Relaxed structures from a DFT study of H on N's site at the threading edge (a-type) dislocation in GaN (P63mc)

They can include metastable forms and reference structures, such as a clean host or a free molecule. Learned potentials proposed many of the starting structures, and made any amorphous part.

The defect in the perfect supercell (Ga336HN335), relaxed in r2SCAN:
672
Lattice="17.5099 -19.2996 0 20.6935 19.2996 0 0 0 10.3674" pbc="T T T"
H 17.51 -14.67 0.024
Ga 22.277 -14.701 0.008
Ga 11.139 -11.946 0.004
Ga 14.3 -11.903 0.013
Ga 17.51 -11.921 0.018
Ga 20.719 -11.902 0.014
Ga 23.881 -11.945 0.006
Ga 12.724 -9.174 0.004
Ga 15.915 -9.175 0.009
Ga 19.104 -9.175 0.01
Ga 22.295 -9.174 0.006
Ga 25.471 -9.189 0
Ga 14.323 -6.426 0.002
Ga 17.509 -6.425 0.004
Ga 20.696 -6.426 0.003
Ga 23.882 -6.427 0
Ga 15.916 -3.672 0
Ga 19.102 -3.672 0
Ga 7.951 4.594 -0.001
Ga 33.436 4.598 0.007
Ga 15.843 -14.563 0.099
Ga 19.176 -14.562 0.1
N 17.51 -17.407 1.808
N 7.958 -6.434 1.946
N 27.061 -6.434 1.949
N 30.244 -6.436 1.945
N 6.365 -3.678 1.941
N 9.548 -3.675 1.947
N 25.471 -3.675 1.949
N 28.654 -3.677 1.946
N 31.837 -3.679 1.939
N 1.587 -0.92 1.916
N 4.773 -0.92 1.933
N 7.956 -0.919 1.944
N 11.14 -0.919 1.948
N 23.879 -0.919 1.949
N 27.063 -0.92 1.947
N 30.247 -0.92 1.943
N 33.43 -0.92 1.932
N 36.615 -0.92 1.916
N 3.187 1.847 1.932
N 6.363 1.839 1.948
N 9.547 1.838 1.949
N 12.731 1.837 1.949
N 15.916 1.837 1.949
N 19.101 1.837 1.949
N 22.287 1.836 1.948
N 25.472 1.836 1.948
N 28.656 1.837 1.948
N 31.839 1.838 1.947
N 35.016 1.846 1.931
N 11.139 4.594 1.95
N 14.324 4.593 1.948
N 17.509 4.592 1.947
N 20.694 4.592 1.947
N 23.879 4.592 1.947
N 27.064 4.592 1.948
N 12.732 7.349 1.948
N 15.916 7.348 1.946
N 19.101 7.347 1.945
N 22.286 7.347 1.945
N 25.471 7.348 1.947
N 11.142 10.108 1.949
N 14.325 10.105 1.945
N 17.509 10.103 1.942
N 20.694 10.103 1.941
N 23.878 10.104 1.943
N 27.062 10.106 1.946
N 15.918 12.861 1.94
N 19.101 12.859 1.936
N 22.286 12.859 1.937
N 25.469 12.862 1.941
N 17.511 15.619 1.932
N 20.693 15.616 1.926
N 23.876 15.619 1.933
N 15.885 -14.683 2.015
N 19.134 -14.683 2.017
N 22.285 -14.702 1.96
N 11.144 -11.946 1.957
N 14.324 -11.937 1.969
N 17.51 -11.945 1.974
N 20.695 -11.936 1.969
N 23.876 -11.946 1.958
N 9.551 -9.191 1.952
N 12.731 -9.185 1.958
N 15.917 -9.185 1.963
N 19.102 -9.185 1.963
N 22.288 -9.184 1.959
N 25.469 -9.19 1.953
N 11.14 -6.431 1.952
N 14.325 -6.43 1.956
N 17.509 -6.429 1.957
N 20.694 -6.43 1.956
N 23.879 -6.43 1.953
N 12.732 -3.674 1.951
N 15.917 -3.674 1.953
N 19.102 -3.674 1.953
N 22.286 -3.675 1.952
N 14.324 -0.919 1.95
N 17.509 -0.919 1.951
N 20.694 -0.919 1.95
N 7.955 4.595 1.952
N 30.248 4.594 1.951
N 33.428 4.597 1.959
N 28.655 7.35 1.95
N 9.548 7.351 1.952
Ga 1.571 0.936 2.51
Ga 36.632 0.936 2.51
Ga 14.312 -15.633 2.618
Ga 17.51 -15.616 2.571
Ga 20.708 -15.632 2.619
Ga 12.734 -12.865 2.602
Ga 22.286 -12.864 2.603
Ga 15.914 -12.844 2.639
Ga 19.106 -12.843 2.64
Ga 11.141 -10.108 2.594
Ga 14.322 -10.099 2.604
Ga 17.51 -10.101 2.604
Ga 20.697 -10.098 2.605
Ga 23.878 -10.107 2.596
Ga 27.06 -10.11 2.59
Ga 9.549 -7.352 2.588
Ga 25.47 -7.351 2.591
Ga 28.653 -7.353 2.586
Ga 12.732 -7.347 2.594
Ga 15.917 -7.346 2.597
Ga 19.102 -7.346 2.598
Ga 22.287 -7.346 2.595
Ga 4.773 -4.598 2.577
Ga 7.956 -4.596 2.583
Ga 11.14 -4.593 2.589
Ga 14.324 -4.591 2.592
Ga 17.509 -4.591 2.593
Ga 20.694 -4.591 2.592
Ga 23.879 -4.592 2.59
Ga 27.063 -4.595 2.587
Ga 30.246 -4.597 2.582
Ga 3.178 -1.838 2.565
Ga 6.362 -1.839 2.578
Ga 9.547 -1.837 2.585
Ga 12.732 -1.836 2.588
Ga 15.917 -1.836 2.59
Ga 19.102 -1.836 2.59
Ga 22.287 -1.836 2.589
Ga 25.471 -1.837 2.587
Ga 28.656 -1.839 2.584
Ga 31.84 -1.84 2.577
Ga 35.024 -1.839 2.564
Ga 4.769 0.915 2.576
Ga 7.954 0.918 2.585
Ga 11.139 0.919 2.587
Ga 14.324 0.919 2.588
Ga 17.509 0.92 2.588
Ga 20.694 0.919 2.588
Ga 23.879 0.919 2.587
Ga 27.064 0.918 2.586
Ga 30.248 0.917 2.584
Ga 33.434 0.914 2.575
Ga 6.366 3.675 2.593
Ga 9.547 3.675 2.589
Ga 12.731 3.675 2.588
Ga 15.916 3.675 2.587
Ga 19.102 3.675 2.586
Ga 22.287 3.674 2.586
Ga 25.472 3.674 2.586
Ga 28.656 3.674 2.588
Ga 31.837 3.673 2.592
Ga 7.958 6.433 2.594
Ga 11.141 6.432 2.589
Ga 14.324 6.431 2.586
Ga 17.509 6.43 2.585
Ga 20.694 6.43 2.584
Ga 23.878 6.43 2.585
Ga 27.063 6.43 2.587
Ga 30.245 6.432 2.592
Ga 12.733 9.188 2.586
Ga 15.917 9.187 2.583
Ga 19.101 9.186 2.581
Ga 22.286 9.186 2.582
Ga 25.47 9.187 2.584
Ga 28.653 9.188 2.588
Ga 14.326 11.944 2.582
Ga 17.51 11.942 2.578
Ga 20.693 11.942 2.576
Ga 23.877 11.943 2.579
Ga 27.06 11.945 2.583
Ga 15.92 14.701 2.576
Ga 19.102 14.699 2.57
Ga 22.285 14.699 2.57
Ga 20.693 17.457 2.556
N 17.51 -15.638 4.524
N 11.144 -10.111 4.548
N 23.875 -10.11 4.549
N 27.059 -10.111 4.543
N 9.551 -7.354 4.542
N 12.734 -7.351 4.547
N 22.285 -7.351 4.548
N 25.468 -7.353 4.544
N 28.651 -7.355 4.539
N 4.777 -4.602 4.529
N 7.959 -4.597 4.537
N 11.142 -4.595 4.542
N 14.325 -4.593 4.545
N 17.509 -4.593 4.546
N 20.694 -4.593 4.546
N 23.878 -4.594 4.543
N 27.061 -4.596 4.54
N 30.244 -4.598 4.535
N 3.187 -1.847 4.516
N 6.366 -1.841 4.532
N 9.549 -1.838 4.538
N 12.732 -1.837 4.542
N 15.917 -1.837 4.543
N 19.101 -1.837 4.543
N 22.286 -1.837 4.542
N 25.47 -1.838 4.54
N 28.654 -1.84 4.537
N 31.836 -1.842 4.53
N 35.016 -1.848 4.516
N 1.596 0.909 4.472
N 4.773 0.915 4.53
N 7.955 0.918 4.539
N 11.139 0.919 4.541
N 14.324 0.919 4.541
N 17.509 0.919 4.542
N 20.694 0.919 4.541
N 23.879 0.919 4.54
N 27.064 0.918 4.539
N 30.248 0.917 4.537
N 33.43 0.915 4.529
N 36.607 0.909 4.472
N 6.36 3.676 4.547
N 9.546 3.676 4.543
N 12.731 3.675 4.541
N 15.916 3.675 4.54
N 19.101 3.675 4.54
N 22.287 3.674 4.539
N 25.472 3.674 4.54
N 28.657 3.674 4.541
N 31.843 3.675 4.546
N 7.955 6.432 4.547
N 11.139 6.431 4.542
N 14.324 6.431 4.539
N 17.509 6.43 4.538
N 20.694 6.43 4.537
N 23.879 6.43 4.538
N 27.064 6.43 4.54
N 30.248 6.431 4.545
N 12.732 9.187 4.539
N 15.916 9.186 4.536
N 19.101 9.185 4.535
N 22.286 9.185 4.535
N 25.471 9.186 4.537
N 28.655 9.187 4.541
N 14.324 11.943 4.535
N 17.508 11.941 4.531
N 20.694 11.94 4.53
N 23.878 11.941 4.532
N 27.062 11.943 4.536
N 15.916 14.698 4.528
N 19.101 14.696 4.523
N 22.286 14.696 4.523
N 20.693 17.449 4.508
N 14.333 -15.626 4.566
N 20.686 -15.625 4.567
N 12.737 -12.87 4.554
N 15.922 -12.873 4.585
N 19.098 -12.873 4.586
N 22.282 -12.869 4.555
N 14.327 -10.11 4.556
N 17.51 -10.108 4.557
N 20.692 -10.109 4.557
N 15.918 -7.35 4.551
N 19.101 -7.35 4.551
Ga 17.51 -17.492 5.12
Ga 1.591 -0.926 5.136
Ga 36.612 -0.926 5.135
Ga 15.942 -14.727 5.217
Ga 19.077 -14.727 5.218
Ga 22.278 -14.708 5.198
Ga 11.144 -11.949 5.187
Ga 14.325 -11.949 5.2
Ga 17.51 -11.942 5.212
Ga 20.694 -11.948 5.201
Ga 23.875 -11.949 5.189
Ga 9.551 -9.192 5.182
Ga 12.733 -9.189 5.188
Ga 15.918 -9.187 5.193
Ga 19.101 -9.187 5.194
Ga 22.286 -9.188 5.189
Ga 25.468 -9.191 5.184
Ga 7.958 -6.435 5.177
Ga 11.141 -6.432 5.182
Ga 14.325 -6.431 5.186
Ga 17.509 -6.43 5.188
Ga 20.694 -6.43 5.187
Ga 23.878 -6.432 5.184
Ga 27.061 -6.434 5.179
Ga 30.245 -6.436 5.175
Ga 6.365 -3.679 5.171
Ga 9.548 -3.676 5.177
Ga 12.732 -3.675 5.181
Ga 15.917 -3.674 5.184
Ga 19.102 -3.674 5.184
Ga 22.286 -3.675 5.182
Ga 25.471 -3.676 5.18
Ga 28.654 -3.678 5.176
Ga 31.837 -3.68 5.17
Ga 4.772 -0.924 5.165
Ga 7.955 -0.92 5.175
Ga 11.139 -0.919 5.179
Ga 14.324 -0.918 5.181
Ga 17.509 -0.918 5.181
Ga 20.694 -0.918 5.181
Ga 23.879 -0.919 5.18
Ga 27.063 -0.92 5.178
Ga 30.247 -0.922 5.173
Ga 33.431 -0.925 5.165
Ga 3.174 1.826 5.163
Ga 6.361 1.835 5.177
Ga 9.546 1.837 5.179
Ga 12.731 1.837 5.179
Ga 15.916 1.837 5.179
Ga 19.102 1.837 5.179
Ga 22.287 1.837 5.179
Ga 25.472 1.836 5.178
Ga 28.657 1.836 5.178
Ga 31.842 1.834 5.176
Ga 35.029 1.825 5.162
Ga 7.954 4.593 5.184
Ga 11.139 4.593 5.18
Ga 14.324 4.593 5.179
Ga 17.509 4.593 5.178
Ga 20.694 4.592 5.177
Ga 23.879 4.592 5.178
Ga 27.064 4.592 5.179
Ga 30.249 4.592 5.183
Ga 33.435 4.591 5.196
Ga 12.732 7.349 5.179
Ga 15.917 7.349 5.176
Ga 19.101 7.348 5.175
Ga 22.286 7.348 5.175
Ga 25.471 7.348 5.177
Ga 28.655 7.349 5.181
Ga 9.549 7.351 5.182
Ga 11.142 10.107 5.179
Ga 14.325 10.105 5.175
Ga 17.509 10.104 5.173
Ga 20.694 10.104 5.172
Ga 23.878 10.104 5.173
Ga 27.062 10.106 5.177
Ga 15.917 12.861 5.17
Ga 19.101 12.86 5.167
Ga 22.285 12.86 5.167
Ga 25.469 12.861 5.171
Ga 17.51 15.616 5.161
Ga 20.693 15.615 5.157
Ga 23.877 15.617 5.162
N 17.51 -17.571 7.032
N 11.148 -11.95 7.141
N 14.332 -11.953 7.149
N 23.871 -11.949 7.142
N 9.553 -9.193 7.135
N 12.736 -9.191 7.141
N 15.919 -9.188 7.146
N 19.101 -9.188 7.146
N 22.284 -9.19 7.142
N 25.467 -9.191 7.137
N 7.96 -6.436 7.13
N 11.142 -6.433 7.135
N 14.325 -6.431 7.139
N 17.509 -6.431 7.141
N 20.694 -6.431 7.14
N 23.877 -6.433 7.136
N 27.06 -6.434 7.133
N 30.243 -6.437 7.128
N 6.367 -3.68 7.125
N 9.549 -3.676 7.131
N 12.733 -3.675 7.135
N 15.917 -3.675 7.137
N 19.102 -3.675 7.137
N 22.286 -3.675 7.136
N 25.47 -3.676 7.133
N 28.653 -3.678 7.129
N 31.835 -3.681 7.123
N 1.6 -0.956 7.089
N 36.603 -0.956 7.088
N 4.775 -0.924 7.119
N 7.957 -0.92 7.128
N 11.14 -0.919 7.132
N 14.324 -0.919 7.134
N 17.509 -0.919 7.135
N 20.694 -0.919 7.134
N 23.879 -0.92 7.133
N 27.063 -0.92 7.131
N 30.246 -0.921 7.127
N 33.428 -0.925 7.119
N 3.18 1.832 7.118
N 6.362 1.837 7.13
N 9.546 1.837 7.133
N 12.731 1.837 7.133
N 15.916 1.837 7.133
N 19.101 1.836 7.133
N 22.287 1.836 7.132
N 25.472 1.836 7.132
N 28.657 1.836 7.131
N 31.84 1.836 7.129
N 35.023 1.831 7.117
N 7.95 4.593 7.138
N 11.137 4.593 7.134
N 14.323 4.592 7.132
N 17.509 4.592 7.131
N 20.694 4.591 7.131
N 23.88 4.591 7.131
N 27.066 4.592 7.133
N 30.253 4.592 7.136
N 12.731 7.349 7.132
N 15.916 7.347 7.13
N 19.101 7.347 7.128
N 22.287 7.346 7.129
N 25.472 7.347 7.13
N 28.657 7.348 7.134
N 9.547 7.35 7.136
N 11.141 10.107 7.133
N 14.324 10.104 7.128
N 17.509 10.102 7.126
N 20.694 10.101 7.125
N 23.879 10.102 7.126
N 27.063 10.104 7.13
N 15.916 12.857 7.123
N 19.101 12.854 7.12
N 22.286 12.855 7.12
N 25.471 12.857 7.124
N 17.506 15.606 7.114
N 20.693 15.604 7.109
N 23.881 15.607 7.115
N 15.968 -14.743 7.187
N 19.05 -14.743 7.188
N 22.268 -14.709 7.152
N 20.687 -11.953 7.15
N 17.51 -11.945 7.16
N 33.445 4.59 7.151
Ga 35.017 -1.857 7.75
Ga 1.599 0.875 7.726
Ga 36.604 0.874 7.726
Ga 20.693 17.444 7.735
Ga 14.355 -15.633 7.777
Ga 20.664 -15.632 7.777
Ga 12.739 -12.87 7.784
Ga 15.926 -12.885 7.782
Ga 19.093 -12.885 7.782
Ga 22.28 -12.869 7.785
Ga 11.144 -10.111 7.777
Ga 14.328 -10.109 7.781
Ga 17.51 -10.106 7.79
Ga 20.691 -10.109 7.782
Ga 23.876 -10.11 7.779
Ga 27.059 -10.111 7.774
Ga 9.55 -7.353 7.772
Ga 12.733 -7.35 7.776
Ga 25.469 -7.352 7.774
Ga 28.652 -7.354 7.77
Ga 15.917 -7.348 7.78
Ga 19.102 -7.348 7.781
Ga 22.286 -7.35 7.777
Ga 4.777 -4.604 7.761
Ga 7.958 -4.597 7.767
Ga 11.141 -4.594 7.772
Ga 14.325 -4.592 7.775
Ga 17.509 -4.592 7.777
Ga 20.694 -4.592 7.776
Ga 23.878 -4.594 7.773
Ga 27.062 -4.596 7.77
Ga 30.245 -4.598 7.766
Ga 3.186 -1.856 7.75
Ga 6.365 -1.841 7.763
Ga 9.548 -1.838 7.769
Ga 12.732 -1.837 7.772
Ga 15.917 -1.836 7.774
Ga 19.102 -1.836 7.774
Ga 22.287 -1.837 7.773
Ga 25.471 -1.838 7.771
Ga 28.655 -1.84 7.767
Ga 31.838 -1.842 7.761
Ga 4.769 0.914 7.761
Ga 7.954 0.918 7.769
Ga 11.139 0.919 7.771
Ga 14.324 0.919 7.772
Ga 17.509 0.919 7.772
Ga 20.694 0.919 7.771
Ga 23.879 0.919 7.771
Ga 27.064 0.918 7.77
Ga 30.249 0.916 7.767
Ga 33.434 0.914 7.76
Ga 6.356 3.672 7.774
Ga 9.544 3.674 7.772
Ga 12.73 3.675 7.771
Ga 15.916 3.675 7.771
Ga 19.102 3.675 7.77
Ga 22.287 3.674 7.77
Ga 25.473 3.674 7.77
Ga 28.659 3.673 7.771
Ga 31.847 3.671 7.773
Ga 7.955 6.431 7.776
Ga 11.139 6.431 7.772
Ga 14.324 6.43 7.77
Ga 17.509 6.43 7.768
Ga 20.694 6.43 7.768
Ga 23.879 6.429 7.769
Ga 27.064 6.43 7.771
Ga 30.248 6.43 7.775
Ga 12.732 9.187 7.77
Ga 15.917 9.186 7.767
Ga 19.101 9.185 7.765
Ga 22.286 9.185 7.765
Ga 25.471 9.185 7.768
Ga 28.654 9.187 7.772
Ga 14.325 11.942 7.766
Ga 17.509 11.94 7.762
Ga 20.694 11.94 7.76
Ga 23.878 11.94 7.762
Ga 27.062 11.942 7.767
Ga 15.916 14.695 7.76
Ga 19.1 14.693 7.753
Ga 22.286 14.694 7.754
Ga 17.509 -15.817 7.913
N 14.381 -15.604 9.742
N 20.638 -15.603 9.743
N 12.735 -12.862 9.739
N 22.284 -12.861 9.74
N 15.892 -12.792 9.732
N 19.128 -12.791 9.732
N 11.142 -10.108 9.731
N 14.317 -10.081 9.734
N 17.51 -10.089 9.743
N 20.702 -10.08 9.735
N 23.877 -10.107 9.732
N 27.06 -10.111 9.727
N 9.55 -7.352 9.725
N 25.47 -7.351 9.727
N 28.652 -7.354 9.723
N 12.73 -7.342 9.729
N 15.917 -7.341 9.733
N 19.102 -7.341 9.734
N 22.289 -7.341 9.73
N 4.778 -4.604 9.714
N 7.958 -4.596 9.72
N 11.14 -4.591 9.725
N 14.324 -4.59 9.729
N 17.509 -4.589 9.73
N 20.694 -4.59 9.729
N 23.879 -4.591 9.727
N 27.062 -4.595 9.723
N 30.245 -4.597 9.719
N 3.188 -1.854 9.703
N 35.015 -1.855 9.703
N 6.364 -1.837 9.716
N 9.547 -1.836 9.722
N 12.732 -1.836 9.725
N 15.916 -1.835 9.727
N 19.102 -1.835 9.727
N 22.287 -1.836 9.726
N 25.471 -1.837 9.724
N 28.655 -1.838 9.721
N 31.839 -1.839 9.715
N 1.612 0.877 9.677
N 4.767 0.927 9.715
N 7.953 0.921 9.722
N 11.138 0.92 9.724
N 14.323 0.92 9.725
N 17.509 0.92 9.725
N 20.694 0.92 9.725
N 23.88 0.919 9.724
N 27.065 0.919 9.723
N 30.25 0.919 9.721
N 33.436 0.926 9.714
N 36.591 0.877 9.676
N 6.35 3.677 9.729
N 9.542 3.676 9.726
N 12.729 3.675 9.725
N 15.916 3.675 9.724
N 19.101 3.675 9.723
N 22.287 3.675 9.723
N 25.473 3.674 9.723
N 28.661 3.675 9.725
N 31.853 3.676 9.728
N 7.956 6.432 9.73
N 11.139 6.431 9.726
N 14.324 6.43 9.723
N 17.509 6.43 9.722
N 20.694 6.429 9.721
N 23.879 6.43 9.722
N 27.064 6.43 9.724
N 30.247 6.431 9.728
N 12.732 9.187 9.723
N 15.916 9.185 9.72
N 19.101 9.185 9.718
N 22.286 9.184 9.719
N 25.471 9.185 9.721
N 28.654 9.187 9.725
N 14.324 11.942 9.719
N 17.508 11.94 9.715
N 20.694 11.939 9.713
N 23.879 11.94 9.716
N 27.062 11.942 9.72
N 15.915 14.695 9.713
N 19.099 14.692 9.707
N 22.287 14.693 9.707
N 20.693 17.442 9.689
Ga 17.509 -17.378 10.114
Ga 1.587 -0.937 10.332
Ga 4.767 -0.919 10.347
Ga 33.436 -0.92 10.346
Ga 36.616 -0.937 10.332
Ga 3.16 1.834 10.348
Ga 35.043 1.834 10.347
Ga 17.509 15.613 10.346
Ga 20.693 15.611 10.339
Ga 23.878 15.614 10.347
Ga 9.548 -9.19 10.366
Ga 7.957 -6.434 10.36
Ga 11.138 -6.427 10.366
Ga 27.063 -6.433 10.363
Ga 30.245 -6.435 10.359
Ga 6.364 -3.677 10.355
Ga 9.547 -3.674 10.361
Ga 12.731 -3.673 10.365
Ga 22.287 -3.673 10.366
Ga 25.472 -3.674 10.363
Ga 28.655 -3.677 10.36
Ga 31.839 -3.678 10.353
Ga 7.954 -0.919 10.358
Ga 11.139 -0.918 10.362
Ga 14.324 -0.917 10.364
Ga 17.509 -0.917 10.365
Ga 20.694 -0.918 10.364
Ga 23.88 -0.918 10.363
Ga 27.064 -0.919 10.361
Ga 30.249 -0.92 10.357
Ga 6.358 1.836 10.362
Ga 9.545 1.837 10.363
Ga 12.731 1.838 10.363
Ga 15.916 1.838 10.363
Ga 19.102 1.838 10.363
Ga 22.287 1.837 10.362
Ga 25.472 1.837 10.362
Ga 28.658 1.836 10.362
Ga 31.844 1.834 10.361
Ga 11.137 4.593 10.364
Ga 14.323 4.593 10.362
Ga 17.509 4.593 10.361
Ga 20.694 4.593 10.361
Ga 23.88 4.592 10.361
Ga 27.066 4.592 10.362
Ga 30.252 4.593 10.365
Ga 12.732 7.349 10.362
Ga 15.917 7.348 10.36
Ga 19.101 7.348 10.359
Ga 22.286 7.348 10.359
Ga 25.471 7.348 10.361
Ga 28.654 7.349 10.364
Ga 9.55 7.351 10.366
Ga 11.143 10.108 10.363
Ga 14.325 10.105 10.359
Ga 17.509 10.104 10.356
Ga 20.694 10.103 10.355
Ga 23.878 10.104 10.357
Ga 27.061 10.105 10.361
Ga 15.917 12.86 10.354
Ga 19.101 12.858 10.35
Ga 22.286 12.858 10.351
Ga 25.469 12.86 10.355
